Relaxed structures from a DFT study of interstitial Cu at the single Shockley stacking fault (3,1) on (0001) in SiC (P63mc); 4H polytype

They can include metastable forms, forms that only their symmetry keeps from distorting, and reference structures, such as a clean host or a free molecule. Many lattices were held, and may come from another functional. Learned potentials proposed many of the starting structures, and made any amorphous part.

A periodic cell with the fault and a point defect at one site (144 C, 1 Cu and 144 Si atoms, charge +1), relaxed in r2SCAN:
289
Lattice="9.2277 -5.3276 0 0 10.6552 0 -1.538 -0.8879 30.2142" pbc="T T T"
C 3.077 0.002 1.808
C 4.634 -2.68 1.872
C 7.691 -2.661 1.887
C -0.025 -0.005 1.873
C 6.179 -0.005 1.873
C 1.533 2.693 1.873
C 4.622 2.692 1.873
C 7.691 2.666 1.887
C 0.001 5.33 1.885
C 3.077 5.33 1.887
C 6.153 5.33 1.885
C 1.519 7.975 1.872
Si 3.077 -1.868 2.437
Si 1.457 0.938 2.437
Si 4.696 0.937 2.438
Si 7.676 -4.434 2.513
Si 6.158 -1.776 2.509
Si 7.705 0.894 2.514
Si -0.009 3.565 2.514
Si 3.077 3.56 2.509
Si 6.163 3.565 2.514
Si 1.535 6.204 2.513
Si 4.619 6.204 2.514
Si -0.004 8.879 2.509
Cu 3.075 0 3.78
C 7.684 -4.44 4.404
C 3.076 -1.851 4.432
C 6.177 -1.788 4.401
C 1.472 0.927 4.432
C 4.679 0.927 4.432
C 7.696 0.888 4.404
C -0.001 3.558 4.404
C 3.076 3.581 4.401
C 6.154 3.558 4.404
C 1.534 6.212 4.404
C 4.618 6.212 4.404
C -0.025 8.866 4.401
Si 6.153 -3.562 5.045
Si 7.701 -0.882 5.045
Si 1.529 4.447 5.044
Si 4.623 4.448 5.045
Si 7.679 4.445 5.045
Si -0.001 7.093 5.045
Si 1.454 -0.936 5.112
Si 4.697 -0.936 5.112
Si -0.032 1.795 5.054
Si 6.184 1.795 5.054
Si 3.076 1.873 5.112
Si 3.076 7.067 5.053
C 6.15 -3.551 6.936
C 7.689 -0.886 6.936
C -0.009 1.781 6.939
C 6.159 1.781 6.939
C 1.536 4.44 6.936
C 4.614 4.439 6.936
C 7.689 4.442 6.936
C 0 7.104 6.936
C 3.075 7.095 6.939
C 1.531 -0.891 6.965
C 4.619 -0.891 6.965
C 3.075 1.783 6.965
Si 7.686 -4.439 7.571
Si 3.075 -1.787 7.576
Si 6.163 -1.782 7.583
Si 1.527 0.895 7.576
Si 4.624 0.895 7.576
Si 7.692 0.889 7.571
Si -0.002 3.555 7.571
Si 3.075 3.566 7.582
Si 6.152 3.555 7.571
Si 1.536 6.214 7.571
Si 4.615 6.214 7.571
Si -0.013 8.873 7.583
C 7.688 -4.439 9.45
C 3.075 -1.777 9.452
C 6.154 -1.777 9.456
C 1.535 0.89 9.452
C 4.615 0.89 9.452
C 7.69 0.888 9.45
C -0.001 3.554 9.45
C 3.075 3.557 9.456
C 6.151 3.554 9.45
C 1.536 6.217 9.45
C 4.614 6.216 9.45
C -0.004 8.879 9.456
Si 4.614 -2.664 10.088
Si 7.692 -2.664 10.089
Si -0.003 0.001 10.088
Si 3.075 0.001 10.085
Si 6.153 0.001 10.088
Si 1.536 2.667 10.088
Si 4.614 2.667 10.088
Si 7.686 2.663 10.089
Si -0.001 5.329 10.087
Si 3.075 5.332 10.089
Si 6.151 5.329 10.087
Si 1.536 7.991 10.088
C 4.613 -2.662 11.973
C 7.69 -2.663 11.974
C -0.001 0.002 11.973
C 3.075 0.002 11.971
C 6.151 0.002 11.973
C 1.537 2.666 11.973
C 4.613 2.666 11.973
C 7.688 2.665 11.974
C -0.001 5.33 11.973
C 3.075 5.331 11.974
C 6.151 5.33 11.974
C 1.537 7.993 11.974
Si 7.689 -4.438 12.601
Si 3.075 -1.774 12.6
Si 6.151 -1.774 12.601
Si 1.537 0.89 12.6
Si 4.613 0.89 12.6
Si 7.689 0.889 12.601
Si -0.001 3.554 12.601
Si 3.075 3.555 12.601
Si 6.15 3.554 12.601
Si 1.537 6.218 12.601
Si 4.613 6.218 12.601
Si -0.002 8.881 12.601
C 7.689 -4.437 14.483
C 3.075 -1.773 14.482
C 6.151 -1.773 14.483
C 1.537 0.891 14.482
C 4.612 0.891 14.482
C 7.688 0.89 14.483
C -0.001 3.554 14.483
C 3.075 3.555 14.483
C 6.15 3.554 14.483
C 1.537 6.218 14.483
C 4.613 6.218 14.483
C -0.001 8.882 14.483
Si 6.151 -3.549 15.109
Si 1.537 -0.885 15.109
Si 4.613 -0.885 15.109
Si 7.689 -0.886 15.109
Si -0.001 1.778 15.109
Si 3.075 1.779 15.109
Si 6.15 1.778 15.109
Si 1.537 4.443 15.109
Si 4.613 4.443 15.109
Si 7.688 4.442 15.109
Si -0.001 7.106 15.109
Si 3.075 7.106 15.109
C 6.151 -3.548 16.993
C 1.538 -0.884 16.993
C 4.613 -0.884 16.993
C 7.689 -0.884 16.993
C 0 1.779 16.993
C 3.076 1.779 16.993
C 6.151 1.78 16.993
C 1.538 4.444 16.993
C 4.613 4.444 16.993
C 7.689 4.443 16.993
C 0 7.107 16.993
C 3.076 7.108 16.993
Si 4.613 -2.66 17.622
Si 7.689 -2.66 17.622
Si 0 0.004 17.622
Si 3.075 0.004 17.622
Si 6.151 0.004 17.622
Si 1.538 2.668 17.622
Si 4.613 2.668 17.622
Si 7.689 2.667 17.622
Si -0.001 5.331 17.622
Si 3.075 5.332 17.622
Si 6.151 5.331 17.622
Si 1.537 7.995 17.622
C 4.614 -2.659 19.513
C 7.69 -2.659 19.513
C 0 0.005 19.513
C 3.076 0.005 19.513
C 6.152 0.005 19.513
C 1.538 2.669 19.512
C 4.614 2.669 19.512
C 7.69 2.669 19.512
C 0 5.332 19.513
C 3.076 5.333 19.513
C 6.152 5.332 19.513
C 1.538 7.996 19.513
Si 6.152 -3.547 20.138
Si 1.538 -0.883 20.139
Si 4.614 -0.883 20.139
Si 7.69 -0.883 20.138
Si 0 1.781 20.139
Si 3.076 1.78 20.139
Si 6.152 1.781 20.138
Si 1.538 4.444 20.138
Si 4.614 4.444 20.138
Si 7.69 4.444 20.139
Si 0 7.108 20.138
Si 3.076 7.108 20.139
C 6.151 -3.547 22.031
C 1.538 -0.883 22.032
C 4.613 -0.883 22.032
C 7.689 -0.883 22.031
C 0 1.781 22.031
C 3.076 1.781 22.031
C 6.152 1.781 22.031
C 1.538 4.444 22.031
C 4.613 4.444 22.031
C 7.69 4.444 22.031
C 0 7.108 22.031
C 3.076 7.108 22.031
Si 7.689 -2.659 22.65
Si 6.152 0.005 22.65
Si 4.614 2.669 22.65
Si 0 5.332 22.65
Si 3.076 5.332 22.65
Si 6.151 5.332 22.65
Si 4.614 -2.659 22.65
Si 0 0.005 22.65
Si 3.076 0.005 22.651
Si 1.538 2.669 22.65
Si 7.69 2.669 22.65
Si 1.538 7.996 22.65
C 4.614 -2.659 24.54
C 7.689 -2.658 24.539
C 0 0.005 24.54
C 3.076 0.005 24.54
C 6.152 0.005 24.539
C 1.538 2.669 24.54
C 4.614 2.669 24.539
C 7.69 2.669 24.54
C 0 5.332 24.539
C 3.076 5.332 24.539
C 6.151 5.333 24.539
C 1.538 7.996 24.54
Si 7.689 -4.434 25.163
Si 3.076 -1.771 25.163
Si 6.152 -1.77 25.163
Si 1.538 0.893 25.164
Si 4.615 0.894 25.163
Si 7.69 0.893 25.163
Si 0 3.557 25.163
Si 3.076 3.557 25.163
Si 6.152 3.558 25.163
Si 1.538 6.219 25.163
Si 4.614 6.221 25.163
Si 0 8.884 25.163
C 7.688 -4.433 27.06
C 3.077 -1.771 27.061
C 6.152 -1.77 27.061
C 1.539 0.893 27.062
C 4.617 0.894 27.06
C 7.692 0.892 27.061
C 0 3.556 27.061
C 3.078 3.556 27.061
C 6.153 3.558 27.061
C 1.539 6.217 27.06
C 4.613 6.22 27.061
C 0.001 8.884 27.062
Si 4.616 -2.659 27.674
Si 7.689 -2.658 27.676
Si -0.002 0.007 27.671
Si 3.08 0.007 27.672
Si 6.155 0.006 27.676
Si 1.539 2.67 27.674
Si 4.617 2.67 27.676
Si 7.69 2.668 27.674
Si 0.001 5.33 27.676
Si 3.077 5.33 27.676
Si 6.151 5.333 27.676
Si 1.539 7.992 27.671
C 4.618 -2.661 29.568
C 7.689 -2.658 29.57
C -0.004 0.007 29.566
C 3.083 0.007 29.566
C 6.156 0.006 29.57
C 1.539 2.671 29.568
C 4.618 2.67 29.57
C 7.689 2.666 29.568
C 0.001 5.328 29.57
C 3.078 5.329 29.57
C 6.15 5.333 29.57
C 1.539 7.99 29.566
Si 3.084 -3.553 30.184
Si 6.154 -3.548 30.198
Si 1.539 -0.884 30.157
Si 4.624 -0.887 30.184
Si 0 1.789 30.184
Si 3.079 1.789 30.184
Si 6.152 1.779 30.198
Si -1.537 4.444 30.198
Si 1.539 4.445 30.198
Si 4.615 4.444 30.198
Si 7.683 4.44 30.184
Si -0.006 7.102 30.184

A periodic cell with the fault and a point defect at one site (144 C, 1 Cu and 144 Si atoms, charge +1), relaxed in r2SCAN:
289
Lattice="9.2277 -5.3276 0 0 10.6552 0 -1.538 -0.8879 30.2142" pbc="T T T"
Si 4.625 -2.67 0.013
Si 7.68 -2.667 0.013
Si 6.185 -0.017 0.022
Si 7.702 2.66 0.013
Si 0 5.34 0.013
Si 6.154 5.34 0.013
Si 9.197 5.31 0.022
Si 3.077 5.365 0.022
Si 1.53 7.985 0.013
Si 3.077 -0.096 0.081
Si 1.455 2.713 0.081
Si 4.699 2.713 0.08
C 4.617 -2.661 1.905
C 7.693 -2.663 1.905
C -0.006 -0.003 1.908
C 3.078 -0.005 1.933
C 6.162 -0.003 1.908
C 1.534 2.669 1.933
C 4.622 2.669 1.933
C 7.692 2.664 1.905
C 0.004 5.33 1.905
C 3.078 5.338 1.908
C 6.153 5.33 1.905
C 1.539 7.994 1.905
Si 7.689 -4.438 2.539
Si 6.156 -1.777 2.539
Si 1.53 0.883 2.545
Si 4.627 0.883 2.545
Si 7.695 0.89 2.539
Si 3.078 3.565 2.545
Si 1.539 6.22 2.54
Si 4.618 6.219 2.539
Si 0.001 8.878 2.54
Si 3.078 -1.788 2.551
Si -0.009 3.56 2.551
Si 6.166 3.56 2.551
C 7.692 -4.437 4.419
C 3.079 -1.778 4.424
C 6.155 -1.775 4.419
C 1.539 0.889 4.42
C 4.618 0.889 4.42
C 7.693 0.89 4.419
C -0.001 3.555 4.424
C 3.079 3.555 4.42
C 6.158 3.555 4.424
C 1.54 6.218 4.419
C 4.618 6.218 4.419
C 0.003 8.88 4.419
Si 6.155 -3.55 5.056
Si 1.54 -0.888 5.057
Si 4.617 -0.888 5.057
Si 7.69 -0.885 5.058
Si 0.001 1.778 5.057
Si 3.078 1.777 5.053
Si 6.156 1.778 5.057
Si 1.54 4.443 5.057
Si 4.618 4.443 5.057
Si 7.695 4.443 5.058
Si 0.003 7.105 5.056
Si 3.079 7.102 5.058
C 6.154 -3.551 6.942
C 1.54 -0.887 6.942
C 4.616 -0.887 6.942
C 7.69 -0.886 6.943
C 0.002 1.777 6.942
C 3.078 1.777 6.94
C 6.154 1.777 6.942
C 1.539 4.441 6.942
C 4.616 4.441 6.942
C 7.693 4.441 6.943
C 0.002 7.105 6.942
C 3.078 7.103 6.943
Si 7.692 -4.438 7.57
Si 3.078 -1.776 7.569
Si 6.153 -1.775 7.57
Si 1.54 0.889 7.568
Si 4.616 0.889 7.568
Si 7.692 0.889 7.569
Si 0.001 3.553 7.569
Si 3.078 3.553 7.568
Si 6.154 3.553 7.569
Si 1.539 6.216 7.57
Si 4.616 6.216 7.569
Si 0.002 8.88 7.569
C 3.077 -1.775 9.45
C 1.54 0.889 9.449
C 4.615 0.889 9.449
C 0.001 3.553 9.45
C 3.077 3.552 9.449
C 6.153 3.553 9.45
C 7.691 -4.439 9.45
C 6.153 -1.775 9.45
C 7.691 0.889 9.45
C 1.539 6.216 9.45
C 4.615 6.216 9.45
C 0.002 8.88 9.45
Si 4.615 -2.663 10.082
Si 7.691 -2.663 10.082
Si 0.002 0.001 10.082
Si 3.077 0.001 10.081
Si 6.153 0.001 10.082
Si 1.539 2.665 10.081
Si 4.615 2.665 10.081
Si 7.691 2.665 10.082
Si 0.001 5.328 10.082
Si 3.077 5.328 10.082
Si 6.153 5.328 10.082
Si 1.539 7.992 10.082
C 4.615 -2.663 11.971
C 7.691 -2.663 11.971
C 0.001 0.001 11.971
C 3.077 0 11.971
C 6.153 0.001 11.971
C 1.539 2.664 11.971
C 4.615 2.664 11.971
C 7.691 2.664 11.971
C 0.001 5.328 11.971
C 3.077 5.328 11.971
C 6.153 5.328 11.971
C 1.539 7.992 11.971
Si 7.691 -4.439 12.594
Si 3.077 -1.775 12.594
Si 6.153 -1.775 12.594
Si 1.539 0.888 12.594
Si 4.615 0.888 12.594
Si 7.691 0.888 12.594
Si 0.001 3.552 12.594
Si 3.077 3.552 12.594
Si 6.153 3.552 12.594
Si 1.539 6.216 12.594
Si 4.615 6.216 12.594
Si 0.001 8.88 12.594
C 7.69 -4.44 14.48
C 3.076 -1.776 14.48
C 6.152 -1.776 14.48
C 1.539 0.888 14.48
C 4.614 0.888 14.48
C 7.69 0.888 14.48
C 0.001 3.552 14.48
C 3.076 3.552 14.48
C 6.152 3.552 14.48
C 1.539 6.215 14.48
C 4.614 6.216 14.48
C 0.001 8.879 14.48
Si 6.152 -3.552 15.102
Si 1.538 -0.888 15.102
Si 4.614 -0.888 15.102
Si 7.69 -0.888 15.102
Si 0.001 1.776 15.102
Si 3.076 1.776 15.102
Si 6.152 1.776 15.102
Si 1.538 4.44 15.102
Si 4.614 4.44 15.102
Si 7.69 4.44 15.102
Si 0 7.103 15.102
Si 3.076 7.103 15.102
C 6.152 -3.552 16.99
C 1.538 -0.888 16.991
C 4.614 -0.888 16.99
C 7.69 -0.888 16.99
C 0 1.775 16.991
C 3.076 1.775 16.99
C 6.152 1.776 16.99
C 1.538 4.439 16.99
C 4.614 4.439 16.99
C 7.69 4.439 16.99
C 0 7.103 16.99
C 3.076 7.103 16.99
Si 4.614 -2.664 17.615
Si 7.689 -2.664 17.615
Si 0 -0.001 17.615
Si 3.076 -0.001 17.615
Si 6.152 0 17.615
Si 1.538 2.663 17.615
Si 4.613 2.663 17.615
Si 7.689 2.663 17.615
Si 0 5.327 17.615
Si 3.076 5.327 17.615
Si 6.151 5.327 17.615
Si 1.538 7.991 17.615
C 4.612 -2.665 19.509
C 7.688 -2.665 19.51
C -0.002 -0.001 19.51
C 3.075 -0.001 19.51
C 6.15 -0.001 19.509
C 1.536 2.663 19.51
C 4.612 2.662 19.51
C 7.688 2.662 19.509
C -0.002 5.327 19.509
C 3.074 5.327 19.509
C 6.15 5.326 19.509
C 1.536 7.99 19.51
Si 6.15 -3.554 20.131
Si 1.536 -0.89 20.131
Si 4.613 -0.89 20.131
Si 7.688 -0.889 20.131
Si -0.002 1.775 20.131
Si 3.074 1.775 20.131
Si 6.15 1.774 20.131
Si 1.536 4.44 20.131
Si 4.612 4.438 20.131
Si 7.687 4.438 20.131
Si -0.002 7.102 20.131
Si 3.074 7.102 20.131
C 6.15 -3.554 22.028
C 1.536 -0.89 22.029
C 4.614 -0.891 22.027
C 7.689 -0.889 22.028
C -0.003 1.774 22.029
C 3.074 1.774 22.029
C 6.149 1.773 22.028
C 1.536 4.441 22.027
C 4.61 4.438 22.028
C 7.685 4.437 22.027
C -0.003 7.103 22.028
C 3.075 7.103 22.028
Si 4.614 -2.666 22.644
Si 7.686 -2.665 22.642
Si -0.005 -0.003 22.639
Si 3.077 -0.003 22.639
Si 6.152 -0.003 22.644
Si 1.536 2.666 22.639
Si 4.613 2.663 22.642
Si 7.686 2.661 22.644
Si -0.002 5.328 22.644
Si 3.074 5.328 22.644
Si 6.148 5.325 22.644
Si 1.536 7.989 22.642
C 4.615 -2.667 24.538
C 7.685 -2.663 24.536
C -0.007 -0.004 24.534
C 3.079 -0.004 24.534
C 6.153 -0.002 24.538
C 1.536 2.669 24.534
C 4.615 2.664 24.536
C 7.685 2.661 24.538
C -0.002 5.33 24.538
C 3.075 5.33 24.538
C 6.147 5.325 24.538
C 1.536 7.987 24.536
Si 1.536 0.887 25.125
Si 7.68 -4.437 25.152
Si 3.076 -1.786 25.152
Si 6.149 -1.776 25.166
Si 4.621 0.89 25.152
Si 7.688 0.887 25.166
Si -0.009 3.556 25.152
Si 3.081 3.556 25.152
Si 6.152 3.552 25.166
Si 1.536 6.213 25.166
Si 4.612 6.215 25.166
Si -0.003 8.87 25.152
C 1.537 0.888 26.99
C 7.663 -4.433 27.055
C 3.082 -1.802 27.055
C 6.151 -1.776 27.069
C 4.639 0.895 27.055
C 7.689 0.888 27.068
C -0.02 3.571 27.055
C 3.095 3.571 27.055
C 6.151 3.552 27.069
C 1.538 6.215 27.069
C 4.613 6.215 27.068
C -0.007 8.853 27.055
Si -0.082 -0.047 27.62
Si 3.157 -0.047 27.62
Si 1.538 2.758 27.62
Si 4.624 -2.675 27.696
Si 7.685 -2.661 27.691
Si 6.166 -0.003 27.696
Si 4.618 2.666 27.691
Si 7.679 2.653 27.696
Si -0.005 5.342 27.696
Si 3.08 5.342 27.696
Si 6.137 5.324 27.696
Si 1.538 7.986 27.691
Cu 1.538 0.888 28.963
C 4.617 -2.669 29.587
C 7.666 -2.649 29.584
C -0.065 -0.038 29.614
C 3.143 -0.037 29.614
C 6.159 0.002 29.587
C 1.539 2.74 29.614
C 4.639 2.679 29.584
C 7.689 2.659 29.587
C -0.003 5.333 29.587
C 3.081 5.333 29.587
C 6.147 5.33 29.587
C 1.539 7.964 29.584

A periodic cell with the fault and a point defect at one site (144 C, 1 Cu and 144 Si atoms, charge +1), relaxed in r2SCAN:
289
Lattice="9.2277 -5.3276 0 0 10.6552 0 -1.538 -0.8879 30.2142" pbc="T T T"
Si 4.614 -2.665 0.006
Si 7.69 -2.665 0.006
Si 0.001 -0.001 0.006
Si 3.076 -0.001 0.006
Si 6.152 -0.001 0.006
Si 1.538 2.663 0.006
Si 4.614 2.663 0.006
Si 7.69 2.663 0.006
Si 0 5.327 0.006
Si 3.076 5.326 0.006
Si 6.152 5.327 0.006
Si 1.538 7.99 0.006
C 4.614 -2.665 1.897
C 7.69 -2.665 1.898
C 0 -0.001 1.898
C 3.076 -0.001 1.897
C 6.152 -0.001 1.897
C 1.538 2.663 1.897
C 4.614 2.663 1.897
C 7.69 2.663 1.897
C 0 5.327 1.897
C 3.076 5.327 1.897
C 6.152 5.327 1.897
C 1.538 7.991 1.898
Si 7.69 -4.441 2.518
Si 3.076 -1.777 2.518
Si 6.152 -1.777 2.517
Si 1.538 0.887 2.518
Si 4.614 0.887 2.518
Si 7.69 0.887 2.517
Si 0 3.551 2.518
Si 3.076 3.551 2.518
Si 6.152 3.551 2.517
Si 1.538 6.215 2.517
Si 4.614 6.215 2.517
Si 0 8.878 2.518
C 7.69 -4.441 4.405
C 3.076 -1.777 4.405
C 6.151 -1.777 4.405
C 1.538 0.887 4.405
C 4.614 0.887 4.405
C 7.69 0.887 4.404
C 0 3.551 4.405
C 3.076 3.551 4.405
C 6.152 3.551 4.404
C 1.538 6.214 4.405
C 4.614 6.214 4.404
C 0 8.878 4.405
Si 6.151 -3.553 5.03
Si 1.538 -0.889 5.03
Si 4.613 -0.889 5.03
Si 7.689 -0.889 5.03
Si -0.001 1.775 5.03
Si 3.076 1.775 5.03
Si 6.152 1.775 5.03
Si 1.538 4.438 5.03
Si 4.614 4.439 5.03
Si 7.689 4.438 5.03
Si 0 7.102 5.03
Si 3.075 7.102 5.03
C 6.151 -3.553 6.925
C 1.537 -0.89 6.926
C 4.613 -0.889 6.925
C 7.689 -0.889 6.925
C -0.001 1.775 6.926
C 3.075 1.775 6.926
C 6.151 1.775 6.924
C 1.537 4.438 6.925
C 4.613 4.438 6.925
C 7.689 4.438 6.925
C -0.001 7.102 6.925
C 3.075 7.102 6.924
Si 7.688 -4.441 7.541
Si 3.075 -1.778 7.541
Si 6.151 -1.777 7.541
Si 1.537 0.887 7.541
Si 4.614 0.887 7.541
Si 7.689 0.887 7.541
Si -0.002 3.551 7.541
Si 3.076 3.551 7.541
Si 6.151 3.55 7.541
Si 1.537 6.214 7.541
Si 4.613 6.214 7.541
Si -0.001 8.877 7.541
C 7.687 -4.441 9.433
C 3.077 -1.779 9.433
C 6.152 -1.778 9.433
C 1.538 0.887 9.434
C 4.616 0.887 9.433
C 7.689 0.887 9.432
C -0.002 3.552 9.433
C 3.077 3.552 9.433
C 6.151 3.55 9.433
C 1.538 6.215 9.433
C 4.613 6.214 9.432
C -0.001 8.876 9.433
Si -0.004 -0.003 10.05
Si 3.079 -0.003 10.05
Si 1.538 2.667 10.05
Si 4.616 -2.666 10.055
Si 7.689 -2.665 10.055
Si 6.154 -0.003 10.055
Si 4.614 2.663 10.055
Si 7.687 2.661 10.055
Si 0 5.33 10.055
Si 3.076 5.329 10.055
Si 6.149 5.325 10.055
Si 1.538 7.99 10.055
C -0.005 -0.004 11.948
C 3.082 -0.004 11.948
C 1.539 2.67 11.948
C 4.62 -2.667 11.954
C 7.691 -2.665 11.957
C 6.157 -0.004 11.954
C 4.614 2.663 11.957
C 7.685 2.661 11.954
C 0.001 5.333 11.954
C 3.076 5.333 11.954
C 6.147 5.324 11.954
C 1.539 7.992 11.957
Si 1.539 0.887 12.531
Si 7.682 -4.445 12.56
Si 3.084 -1.781 12.561
Si 6.154 -1.777 12.576
Si 4.623 0.883 12.561
Si 7.69 0.887 12.575
Si 0 3.56 12.56
Si 3.077 3.56 12.561
Si 6.151 3.55 12.576
Si 1.539 6.217 12.576
Si 4.615 6.215 12.575
Si -0.007 8.874 12.561
C 1.54 0.888 14.387
C 7.664 -4.448 14.459
C 3.098 -1.795 14.459
C 6.154 -1.776 14.474
C 4.642 0.879 14.459
C 7.691 0.888 14.472
C -0.005 3.579 14.459
C 3.083 3.579 14.459
C 6.153 3.551 14.474
C 1.539 6.216 14.474
C 4.615 6.215 14.472
C -0.019 8.86 14.459
Si 1.539 -0.986 15.026
Si -0.083 1.824 15.026
Si 3.161 1.824 15.026
Si 6.138 -3.549 15.102
Si 4.621 -0.891 15.099
Si 7.681 -0.877 15.102
Si 6.168 1.779 15.102
Si 1.539 4.446 15.099
Si 7.686 4.436 15.099
Si 4.625 4.45 15.102
Si -0.003 7.089 15.102
Si 3.082 7.089 15.102
Cu 1.537 0.887 16.351
C 6.148 -3.554 16.994
C 1.539 -0.962 17.024
C 4.639 -0.902 16.991
C 7.69 -0.883 16.994
C -0.062 1.812 17.024
C 3.14 1.812 17.023
C 6.159 1.774 16.994
C 4.617 4.445 16.994
C 7.668 4.426 16.991
C 1.54 4.466 16.991
C -0.003 7.099 16.994
C 3.081 7.099 16.994
Si 4.617 -2.676 17.634
Si 7.66 -2.646 17.643
Si 6.164 0.004 17.634
Si 4.646 2.681 17.643
Si 7.69 2.652 17.634
Si -0.007 5.334 17.634
Si 3.087 5.334 17.634
Si 6.143 5.331 17.634
Si 1.539 7.955 17.643
Si -0.081 -0.048 17.702
Si 3.159 -0.048 17.701
Si 1.539 2.758 17.702
C 4.614 -2.665 19.525
C 7.684 -2.66 19.528
C 6.153 0.001 19.525
C 4.623 2.667 19.528
C 7.692 2.663 19.525
C 0.001 5.326 19.525
C 3.078 5.326 19.525
C 6.154 5.328 19.525
C 1.54 7.982 19.528
C -0.004 -0.004 19.554
C 3.083 -0.004 19.554
C 1.54 2.67 19.554
Si 6.151 -3.553 20.165
Si 1.539 -0.901 20.171
Si 4.627 -0.895 20.177
Si 7.69 -0.886 20.165
Si -0.009 1.781 20.171
Si 3.087 1.781 20.171
Si 6.156 1.775 20.165
Si 4.616 4.442 20.165
Si 7.679 4.432 20.177
Si 1.54 4.452 20.177
Si 0 7.101 20.165
Si 3.079 7.101 20.165
C 6.152 -3.554 22.051
C 1.539 -0.891 22.052
C 4.618 -0.891 22.057
C 7.691 -0.889 22.051
C -0.001 1.775 22.053
C 3.078 1.775 22.053
C 6.153 1.774 22.051
C 1.539 4.442 22.057
C 4.614 4.439 22.051
C 7.687 4.436 22.057
C 0 7.102 22.051
C 3.078 7.102 22.051
Si 4.616 -2.667 22.684
Si 7.689 -2.664 22.682
Si 0 -0.002 22.682
Si 3.078 -0.002 22.682
Si 6.155 -0.001 22.684
Si 1.539 2.664 22.682
Si 4.616 2.663 22.682
Si 7.69 2.66 22.684
Si 0 5.328 22.684
Si 3.078 5.328 22.684
Si 6.151 5.326 22.684
Si 1.539 7.988 22.682
C 4.615 -2.666 24.562
C 7.69 -2.665 24.561
C 0 -0.001 24.561
C 3.077 -0.001 24.561
C 6.153 -0.001 24.562
C 1.538 2.663 24.561
C 4.615 2.663 24.561
C 7.69 2.662 24.562
C 0 5.327 24.562
C 3.077 5.327 24.562
C 6.152 5.327 24.562
C 1.539 7.99 24.561
Si 7.69 -4.441 25.195
Si 3.077 -1.777 25.195
Si 6.153 -1.777 25.196
Si 1.539 0.887 25.194
Si 4.615 0.887 25.195
Si 7.69 0.887 25.197
Si 0 3.551 25.195
Si 3.077 3.551 25.195
Si 6.152 3.551 25.196
Si 1.539 6.214 25.196
Si 4.614 6.214 25.197
Si 0.001 8.878 25.195
C 7.691 -4.441 27.082
C 3.077 -1.777 27.083
C 6.153 -1.777 27.083
C 1.539 0.887 27.082
C 4.615 0.887 27.082
C 7.691 0.887 27.084
C 0.001 3.551 27.083
C 3.077 3.551 27.082
C 6.153 3.551 27.083
C 1.539 6.215 27.083
C 4.615 6.214 27.084
C 0.001 8.878 27.082
Si 4.615 -2.665 27.708
Si 7.691 -2.665 27.708
Si 0.001 -0.001 27.707
Si 3.077 -0.001 27.707
Si 6.152 -0.001 27.708
Si 1.539 2.663 27.707
Si 4.615 2.663 27.708
Si 7.691 2.663 27.708
Si 0.001 5.326 27.708
Si 3.076 5.326 27.708
Si 6.153 5.327 27.708
Si 1.539 7.99 27.708
C 4.614 -2.665 29.591
C 7.69 -2.665 29.591
C 0.001 -0.001 29.591
C 3.076 -0.001 29.59
C 6.152 -0.001 29.591
C 1.538 2.663 29.591
C 4.614 2.663 29.591
C 7.69 2.663 29.591
C 0.001 5.327 29.591
C 3.076 5.327 29.591
C 6.152 5.327 29.591
C 1.538 7.99 29.591
